Relaxed structures: Immm V3B4(110) on P212121 GeF2(011)

3 cells of V3B4(110) on 2 of GeF2(011), with [3-31] along [100]; the film is strained by +3.7% and −3.9% in the plane and +0.4% along its normal. The learned potential PET-MAD placed the film on the substrate, for up to three pairs of terminations. DFT then relaxed up to 6 Å on each side of the interface, with the rest of the substrate held and the rest of the film rigid, and the same atoms of each slab alone.

The interface (60 B, 80 F, 40 Ge and 45 V atoms), relaxed in r2SCAN+rVV10:
225
Lattice="8.8204 0 0 0 9.4416 0 0 0 46.08" pbc="T T F"
F 0.352 3.98 7.104
F 4.762 3.98 7.104
Ge 1.312 5.535 7.068
Ge 5.723 5.535 7.068
F 1.909 8.499 7.276
F 6.319 8.499 7.276
F 0.213 1.136 7.601
F 4.623 1.136 7.601
Ge 3.218 2.316 7.966
Ge 7.628 2.316 7.966
F 4.376 6.393 7.992
F 8.786 6.393 7.992
Ge 1.007 8.966 8.725
Ge 5.417 8.966 8.725
F 2.07 5.08 8.877
F 6.48 5.08 8.877
F 2.417 0.841 9.139
F 6.827 0.841 9.139
F 4.08 2.845 9.558
F 8.491 2.845 9.558
F 2.612 7.481 9.852
F 7.022 7.481 9.852
Ge 3.391 5.87 10.097
Ge 7.801 5.87 10.097
Ge 1.103 2.68 11.207
Ge 5.514 2.68 11.207
F 0.314 1.006 11.483
F 4.724 1.006 11.483
F 1.893 5.616 11.646
F 6.303 5.616 11.646
F 0.178 7.766 11.997
F 4.588 7.766 11.997
F 4.232 3.471 12.27
F 8.643 3.471 12.27
Ge 3.283 9.053 12.308
Ge 7.694 9.053 12.308
F 2.027 2.182 13.346
F 6.438 2.182 13.346
Ge 1.078 6.041 13.307
Ge 5.488 6.041 13.307
F 2.383 7.328 13.618
F 6.793 7.328 13.618
F 4.098 0.055 13.964
F 8.509 0.055 13.964
F 2.517 4.692 14.094
F 6.927 4.692 14.094
Ge 3.332 3.003 14.385
Ge 7.742 3.003 14.385
Ge 1.127 9.347 15.518
Ge 5.537 9.347 15.518
F 0.312 7.657 15.808
F 4.722 7.657 15.808
F 1.893 2.853 15.939
F 6.303 2.853 15.939
F 0.178 5.021 16.284
F 4.588 5.021 16.284
F 4.232 0.726 16.557
F 8.643 0.726 16.557
Ge 3.283 6.309 16.595
Ge 7.694 6.309 16.595
Ge 1.078 3.296 17.595
Ge 5.488 3.296 17.595
F 2.027 8.879 17.633
F 6.438 8.879 17.633
F 2.383 4.584 17.905
F 6.793 4.584 17.905
F 4.098 6.752 18.251
F 8.509 6.752 18.251
F 2.517 1.948 18.381
F 6.927 1.948 18.381
Ge 3.332 0.259 18.672
Ge 7.742 0.259 18.672
Ge 1.127 6.602 19.805
Ge 5.537 6.602 19.805
F 0.312 4.913 20.095
F 4.722 4.913 20.095
F 1.893 0.109 20.226
F 6.303 0.109 20.226
F 0.178 2.277 20.571
F 4.588 2.277 20.571
F 4.232 7.424 20.844
F 8.643 7.424 20.844
Ge 3.283 3.565 20.882
Ge 7.694 3.565 20.882
Ge 1.078 0.552 21.882
Ge 5.488 0.552 21.882
F 2.027 6.135 21.92
F 6.438 6.135 21.92
F 2.38 1.845 22.193
F 6.738 1.871 22.233
F 8.446 3.967 22.57
F 2.493 8.641 22.61
F 4.166 4.008 22.671
F 6.811 8.714 22.735
Ge 3.291 6.978 22.955
Ge 7.503 6.994 23.184
Ge 1.005 3.918 24.056
Ge 5.493 4.036 24.169
F 1.819 6.538 24.323
F 6.182 6.757 24.421
F 0.134 2.263 24.695
F 4.773 2.372 24.749
F 8.6 4.828 24.983
F 1.425 8.945 25.082
F 4.224 4.897 25.416
Ge 0.608 7.403 25.546
Ge 3.21 1.396 25.639
F 4.375 0.092 25.962
Ge 8.002 1.429 26.21
F 2.033 4.038 26.296
F 7.08 2.933 26.471
F 2.231 6.598 26.759
Ge 3.197 5.078 27.135
Ge 5.168 7.346 27.211
F 6.376 5.783 27.341
F 0.691 2.014 27.35
F 3.782 2.22 27.392
F 6.756 8.425 27.418
F 0.787 8.647 27.517
Ge 0.007 4.688 28.343
V 3.469 2.412 29.291
V 6.396 5.554 29.309
V 0.544 8.743 29.288
V 0.872 2.03 29.356
B 1.964 4.138 29.397
B 4.91 7.226 29.405
V 6.804 8.357 29.399
B 2.468 0.482 29.498
B 7.867 0.925 29.482
B 5.4 3.612 29.465
V 3.868 5.156 29.511
B 8.367 6.71 29.466
B 6.41 0.845 30.315
B 5.283 2.118 30.347
B 3.472 7.148 30.307
B 0.571 3.994 30.438
B 2.345 8.418 30.371
V 7.322 3.076 30.478
B 8.22 5.266 30.468
V 1.451 6.21 30.519
V 4.378 9.353 30.501
V 8.29 0.544 31.546
V 1.988 0.916 31.535
B 3.936 2.013 31.495
B 0.49 2.591 31.509
V 2.407 3.694 31.533
V 4.926 4.046 31.535
B 6.855 5.161 31.521
B 3.436 5.774 31.536
V 5.359 6.847 31.52
V 7.88 7.203 31.519
B 1 8.315 31.51
B 6.373 8.904 31.514
B 3.849 0.589 32.562
V 5.892 1.526 32.552
B 7.943 2.478 32.561
B 6.788 3.728 32.567
V 0.012 4.679 32.574
B 2.068 5.638 32.573
B 0.914 6.893 32.575
V 2.956 7.834 32.561
B 5.006 8.777 32.56
B 2.493 0.481 33.642
B 7.881 1.068 33.642
V 3.512 2.514 33.639
B 5.432 3.626 33.646
B 2.002 4.213 33.637
V 6.45 5.662 33.637
B 8.37 6.778 33.639
B 4.942 7.36 33.637
V 0.568 8.811 33.644
V 0.974 2.17 33.652
V 3.917 5.315 33.657
V 6.851 8.466 33.656
V 4.471 0.007 34.686
B 6.517 0.96 34.692
B 5.364 2.207 34.698
V 7.411 3.154 34.686
B 0.637 4.107 34.692
B 8.304 5.354 34.698
V 1.531 6.301 34.686
B 3.577 7.254 34.692
B 2.423 8.501 34.698
V 8.369 0.642 35.777
V 2.082 0.997 35.76
B 4.004 2.102 35.762
B 0.571 2.688 35.753
V 2.489 3.79 35.777
V 5.023 4.144 35.76
B 6.944 5.249 35.762
B 3.511 5.836 35.753
V 5.429 6.937 35.777
V 7.963 7.292 35.76
B 1.064 8.396 35.762
B 6.451 8.983 35.753
B 3.916 0.675 36.819
V 5.997 1.633 36.77
B 8.032 2.572 36.81
B 6.856 3.822 36.819
V 0.116 4.78 36.77
B 2.151 5.719 36.81
B 0.976 6.969 36.819
V 3.057 7.927 36.77
B 5.092 8.866 36.81
V 1.075 2.309 37.835
V 3.63 2.619 37.828
V 4.015 5.457 37.835
V 6.571 5.766 37.828
V 6.955 8.604 37.835
V 0.69 8.913 37.828
B 2.572 0.594 38.018
B 8.01 1.165 37.99
B 5.512 3.742 38.018
B 2.13 4.313 37.99
B 8.452 6.889 38.018
B 5.07 7.46 37.99
V 4.601 0.148 38.77
V 7.541 3.295 38.77
V 1.661 6.443 38.77
B 6.59 1.062 38.904
B 5.446 2.246 38.906
B 0.71 4.209 38.904
B 8.386 5.393 38.906
B 3.65 7.356 38.904
B 2.506 8.54 38.906

The strained slab of Immm V3B4(110) alone (60 B and 45 V atoms), relaxed in r2SCAN+rVV10:
105
Lattice="8.8204 0 0 0 9.4416 0 0 0 23.04" pbc="T T F"
B 2.405 0.535 6.78
B 7.859 0.969 6.755
V 3.411 2.503 6.82
B 5.345 3.682 6.78
B 1.979 4.116 6.755
V 6.351 5.65 6.82
B 8.285 6.829 6.78
B 4.919 7.263 6.755
V 0.471 8.798 6.82
V 0.881 2.093 6.851
V 3.822 5.241 6.851
V 6.762 8.388 6.851
B 6.411 0.924 7.646
B 0.531 4.072 7.646
B 3.471 7.219 7.646
B 5.292 2.191 7.691
B 8.233 5.338 7.691
B 2.352 8.485 7.691
V 7.316 3.134 7.849
V 1.436 6.281 7.849
V 4.376 9.429 7.849
V 8.286 0.616 8.889
V 1.993 0.983 8.888
B 3.945 2.084 8.871
B 0.485 2.692 8.877
V 2.405 3.763 8.889
V 4.933 4.13 8.888
B 6.885 5.231 8.871
B 3.425 5.839 8.877
V 5.346 6.91 8.889
V 7.873 7.277 8.888
B 1.004 8.379 8.871
B 6.365 8.986 8.877
B 3.85 0.659 9.924
V 5.896 1.601 9.923
B 7.942 2.556 9.921
B 6.791 3.806 9.924
V 0.016 4.748 9.923
B 2.062 5.703 9.921
B 0.91 6.953 9.924
V 2.956 7.895 9.923
B 5.002 8.85 9.921
B 2.491 0.556 10.999
B 7.883 1.14 10.997
V 0.977 2.242 11.003
V 3.512 2.592 10.991
B 5.432 3.703 10.999
B 2.003 4.287 10.997
V 3.917 5.389 11.003
V 6.452 5.739 10.991
B 8.372 6.85 10.999
B 4.943 7.434 10.997
V 6.857 8.537 11.003
V 0.572 8.886 10.991
V 4.473 0.081 12.04
B 6.519 1.034 12.046
V 7.413 3.229 12.04
B 0.639 4.181 12.046
V 1.532 6.376 12.04
B 3.579 7.328 12.046
B 5.365 2.281 12.053
B 8.305 5.428 12.053
B 2.425 8.575 12.053
V 8.37 0.717 13.131
V 2.084 1.072 13.114
B 4.006 2.177 13.117
B 0.573 2.763 13.108
V 2.49 3.864 13.131
V 5.024 4.219 13.114
B 6.946 5.324 13.117
B 3.513 5.91 13.108
V 5.43 7.011 13.131
V 7.964 7.366 13.114
B 1.066 8.471 13.117
B 6.453 9.057 13.108
V 5.998 1.707 14.125
V 0.118 4.854 14.125
V 3.058 8.002 14.125
B 3.918 0.75 14.174
B 8.033 2.647 14.164
B 6.858 3.897 14.174
B 2.153 5.794 14.164
B 0.978 7.044 14.174
B 5.093 8.941 14.164
V 1.077 2.384 15.189
V 3.632 2.693 15.182
V 4.017 5.531 15.189
V 6.572 5.84 15.182
V 6.957 8.678 15.189
V 0.692 8.988 15.182
B 8.011 1.24 15.345
B 2.131 4.387 15.345
B 5.071 7.534 15.345
B 2.574 0.669 15.373
B 5.514 3.816 15.373
B 8.454 6.963 15.373
V 4.602 0.223 16.125
V 7.543 3.37 16.125
V 1.662 6.517 16.125
B 6.592 1.136 16.259
B 5.448 2.32 16.261
B 0.711 4.283 16.259
B 8.388 5.468 16.261
B 3.652 7.431 16.259
B 2.507 8.615 16.261

The interface (60 B, 80 F, 40 Ge and 45 V atoms), relaxed in r2SCAN+rVV10:
225
Lattice="8.8204 0 0 0 9.4416 0 0 0 44.8" pbc="T T F"
F 0.352 3.98 6.696
F 4.762 3.98 6.696
Ge 1.312 5.535 6.66
Ge 5.723 5.535 6.66
F 1.909 8.499 6.867
F 6.319 8.499 6.867
F 0.213 1.136 7.192
F 4.623 1.136 7.192
Ge 3.218 2.316 7.557
Ge 7.628 2.316 7.557
F 4.376 6.393 7.583
F 8.786 6.393 7.583
Ge 1.007 8.966 8.317
Ge 5.417 8.966 8.317
F 2.07 5.08 8.468
F 6.48 5.08 8.468
F 2.417 0.841 8.73
F 6.827 0.841 8.73
F 4.08 2.845 9.149
F 8.491 2.845 9.149
F 2.612 7.481 9.444
F 7.022 7.481 9.444
Ge 3.391 5.87 9.688
Ge 7.801 5.87 9.688
Ge 1.103 2.68 10.798
Ge 5.514 2.68 10.798
F 0.314 1.006 11.075
F 4.724 1.006 11.075
F 1.893 5.616 11.237
F 6.303 5.616 11.237
F 0.178 7.766 11.588
F 4.588 7.766 11.588
F 4.232 3.471 11.861
F 8.643 3.471 11.861
Ge 3.283 9.053 11.899
Ge 7.694 9.053 11.899
F 2.027 2.182 12.937
F 6.438 2.182 12.937
Ge 1.078 6.041 12.899
Ge 5.488 6.041 12.899
F 2.383 7.328 13.21
F 6.793 7.328 13.21
F 4.098 0.055 13.555
F 8.509 0.055 13.555
F 2.517 4.692 13.685
F 6.927 4.692 13.685
Ge 3.332 3.003 13.976
Ge 7.742 3.003 13.976
Ge 1.127 9.347 15.109
Ge 5.537 9.347 15.109
F 0.312 7.657 15.4
F 4.722 7.657 15.4
F 1.893 2.853 15.53
F 6.303 2.853 15.53
F 0.178 5.021 15.875
F 4.588 5.021 15.875
F 4.232 0.726 16.148
F 8.643 0.726 16.148
Ge 3.283 6.309 16.186
Ge 7.694 6.309 16.186
Ge 1.078 3.296 17.186
Ge 5.488 3.296 17.186
F 2.027 8.879 17.224
F 6.438 8.879 17.224
F 2.383 4.584 17.497
F 6.793 4.584 17.497
F 4.098 6.752 17.842
F 8.509 6.752 17.842
F 2.517 1.948 17.973
F 6.927 1.948 17.973
Ge 3.332 0.259 18.263
Ge 7.742 0.259 18.263
Ge 1.127 6.602 19.396
Ge 5.537 6.602 19.396
F 0.312 4.913 19.687
F 4.722 4.913 19.687
F 1.893 0.109 19.817
F 6.303 0.109 19.817
F 0.178 2.277 20.163
F 4.588 2.277 20.163
F 4.232 7.424 20.435
F 8.643 7.424 20.435
Ge 3.283 3.565 20.474
Ge 7.694 3.565 20.474
Ge 1.078 0.552 21.473
Ge 5.488 0.552 21.473
F 2.027 6.135 21.511
F 6.438 6.135 21.511
F 2.366 1.817 21.839
F 6.805 1.762 21.806
F 4.069 3.992 22.114
F 8.456 4.026 22.051
F 2.51 8.571 22.274
F 6.929 8.571 22.299
Ge 3.344 6.928 22.506
Ge 7.81 6.938 22.474
Ge 5.598 3.862 23.604
F 4.882 2.14 23.936
Ge 1.47 3.75 24.035
F 0.226 2.22 24.101
F 1.907 6.727 24.315
F 6.675 6.843 24.538
F 4.825 8.698 24.473
F 4.34 4.695 24.584
F 0.416 9.082 24.611
Ge 3.448 0.753 24.788
Ge 8.114 0.913 25.261
F 2.344 2.981 25.407
F 0.114 4.572 25.421
Ge 5.206 7.157 25.601
F 6.508 3.582 25.809
Ge 1.269 7.266 25.982
F 2.643 8.482 26.125
F 4.307 1.054 26.309
F 0.503 1.37 26.663
Ge 7.93 3.9 26.838
F 2.551 5.922 26.752
F 6.206 8.428 26.754
F 7.347 5.518 27.308
Ge 4.022 3.214 27.717
B 6.784 1.477 28.63
V 0.032 2.49 28.625
B 2.066 3.454 28.586
V 2.986 5.664 28.648
B 7.919 0.287 28.694
B 0.914 4.617 28.696
B 4.966 6.598 28.69
B 3.83 7.781 28.679
V 5.943 8.812 28.66
B 6.856 2.977 29.515
B 0.961 6.146 29.501
B 3.921 9.281 29.521
B 0.523 0.406 29.575
B 6.369 6.716 29.602
V 2.436 1.561 29.663
V 4.971 1.858 29.691
B 3.403 3.574 29.735
V 5.306 4.685 29.693
V 7.879 5.015 29.662
V 8.284 7.847 29.704
V 2.027 8.153 29.722
B 0.565 1.831 30.706
B 8.203 3.079 30.686
B 2.313 6.229 30.699
B 6.431 8.129 30.727
B 5.261 9.369 30.714
V 7.343 0.878 30.772
V 1.441 4.008 30.757
B 3.484 4.992 30.758
V 4.388 7.185 30.786
V 3.44 0.238 31.78
B 5.35 1.348 31.782
B 1.917 1.937 31.78
V 3.84 3.051 31.797
V 6.378 3.382 31.777
B 8.284 4.493 31.774
B 4.858 5.095 31.798
V 6.766 6.194 31.764
V 0.484 6.532 31.782
B 2.4 7.633 31.796
B 7.79 8.238 31.794
V 0.891 9.342 31.775
V 8.758 2.422 32.839
B 7.867 0.214 32.859
B 6.707 1.46 32.852
B 1.984 3.36 32.856
B 0.823 4.606 32.851
V 2.87 5.562 32.856
B 4.927 6.507 32.863
B 3.766 7.753 32.858
V 5.818 8.711 32.859
B 0.404 0.315 33.912
V 2.317 1.421 33.903
V 4.858 1.775 33.913
B 6.776 2.885 33.905
B 3.344 3.462 33.912
V 5.257 4.569 33.903
V 7.798 4.923 33.913
B 0.896 6.032 33.905
B 6.284 6.609 33.912
V 8.197 7.716 33.903
V 1.918 8.07 33.913
B 3.836 9.179 33.905
V 7.244 0.784 34.973
B 0.463 1.734 34.975
B 8.134 2.983 34.972
V 1.364 3.931 34.973
B 3.403 4.882 34.975
B 2.254 6.131 34.972
V 4.304 7.078 34.973
B 6.344 8.029 34.975
B 5.194 9.278 34.972
V 3.341 0.172 36.012
B 5.292 1.258 36.027
B 1.819 1.869 36.028
V 3.745 2.934 36.004
V 6.281 3.319 36.012
B 8.232 4.405 36.027
B 4.759 5.016 36.028
V 6.685 6.082 36.004
V 0.4 6.466 36.012
B 2.351 7.552 36.027
B 7.7 8.163 36.028
V 0.805 9.229 36.004
V 8.654 2.292 37.036
V 2.773 5.44 37.036
V 5.714 8.587 37.036
B 7.759 0.109 37.235
B 6.629 1.365 37.197
B 1.878 3.256 37.235
B 0.749 4.512 37.197
B 4.818 6.403 37.235
B 3.689 7.66 37.197
V 2.232 1.272 38.041
V 5.173 4.42 38.041
V 8.113 7.567 38.041
B 0.38 0.176 38.131
V 4.74 1.687 38.058
B 6.691 2.839 38.122
B 3.32 3.324 38.131
V 7.68 4.834 38.058
B 0.811 5.987 38.122
B 6.26 6.471 38.131
V 1.8 7.981 38.058
B 3.751 9.134 38.122

The strained slab of Immm V3B4(110) alone (60 B and 45 V atoms), relaxed in r2SCAN+rVV10:
105
Lattice="8.8204 0 0 0 9.4416 0 0 0 23.04" pbc="T T F"
B 7.913 0.283 6.759
B 6.775 1.473 6.76
B 2.033 3.431 6.759
B 0.895 4.62 6.76
B 4.973 6.578 6.759
B 3.835 7.768 6.76
V 0.038 2.508 6.908
V 2.978 5.655 6.908
V 5.918 8.802 6.908
B 6.82 2.978 7.628
B 0.939 6.125 7.628
B 3.879 9.272 7.628
B 0.519 0.376 7.656
B 3.459 3.523 7.656
B 6.4 6.67 7.656
V 2.386 1.522 7.833
V 4.948 1.821 7.846
V 5.326 4.669 7.833
V 7.888 4.968 7.846
V 8.266 7.816 7.833
V 2.008 8.115 7.846
V 7.322 0.855 8.902
B 0.539 1.797 8.861
B 8.179 3.048 8.851
V 1.442 4.002 8.902
B 3.479 4.945 8.861
B 2.299 6.195 8.851
V 4.382 7.149 8.902
B 6.42 8.092 8.861
B 5.239 9.342 8.851
V 3.418 0.214 9.917
B 5.331 1.315 9.925
B 1.897 1.918 9.924
V 3.813 3.025 9.9
V 6.358 3.361 9.917
B 8.271 4.463 9.925
B 4.837 5.065 9.924
V 6.753 6.172 9.9
V 0.478 6.508 9.917
B 2.391 7.61 9.925
B 7.777 8.212 9.924
V 0.873 9.319 9.9
B 7.85 0.186 10.993
B 6.691 1.431 10.988
V 8.742 2.391 10.983
B 1.97 3.333 10.993
B 0.81 4.578 10.988
V 2.861 5.538 10.983
B 4.91 6.48 10.993
B 3.751 7.725 10.988
V 5.801 8.686 10.983
B 0.388 0.288 12.043
V 2.301 1.394 12.034
V 4.842 1.748 12.044
B 6.76 2.858 12.036
B 3.328 3.435 12.043
V 5.241 4.542 12.034
V 7.782 4.895 12.044
B 0.88 6.005 12.036
B 6.268 6.582 12.043
V 8.181 7.689 12.034
V 1.902 8.043 12.044
B 3.82 9.152 12.036
V 7.229 0.757 13.104
B 0.448 1.707 13.106
B 8.119 2.957 13.103
V 1.348 3.904 13.104
B 3.388 4.855 13.106
B 2.238 6.104 13.103
V 4.288 7.051 13.104
B 6.328 8.002 13.106
B 5.178 9.251 13.103
V 3.325 0.145 14.143
V 3.729 2.907 14.135
V 6.265 3.292 14.143
V 6.669 6.055 14.135
V 0.385 6.439 14.143
V 0.789 9.202 14.135
B 5.276 1.23 14.158
B 1.804 1.842 14.159
B 8.216 4.378 14.158
B 4.744 4.989 14.159
B 2.336 7.525 14.158
B 7.684 8.136 14.159
V 8.638 2.265 15.167
V 2.758 5.413 15.167
V 5.698 8.56 15.167
B 6.613 1.338 15.328
B 0.733 4.485 15.328
B 3.673 7.633 15.328
B 7.743 0.082 15.366
B 1.863 3.229 15.366
B 4.803 6.376 15.366
V 2.217 1.245 16.171
V 4.724 1.659 16.188
V 5.157 4.393 16.171
V 7.664 4.807 16.188
V 8.097 7.54 16.171
V 1.784 7.954 16.188
B 0.364 0.149 16.262
B 6.676 2.812 16.253
B 3.304 3.297 16.262
B 0.795 5.96 16.253
B 6.244 6.444 16.262
B 3.736 9.107 16.253
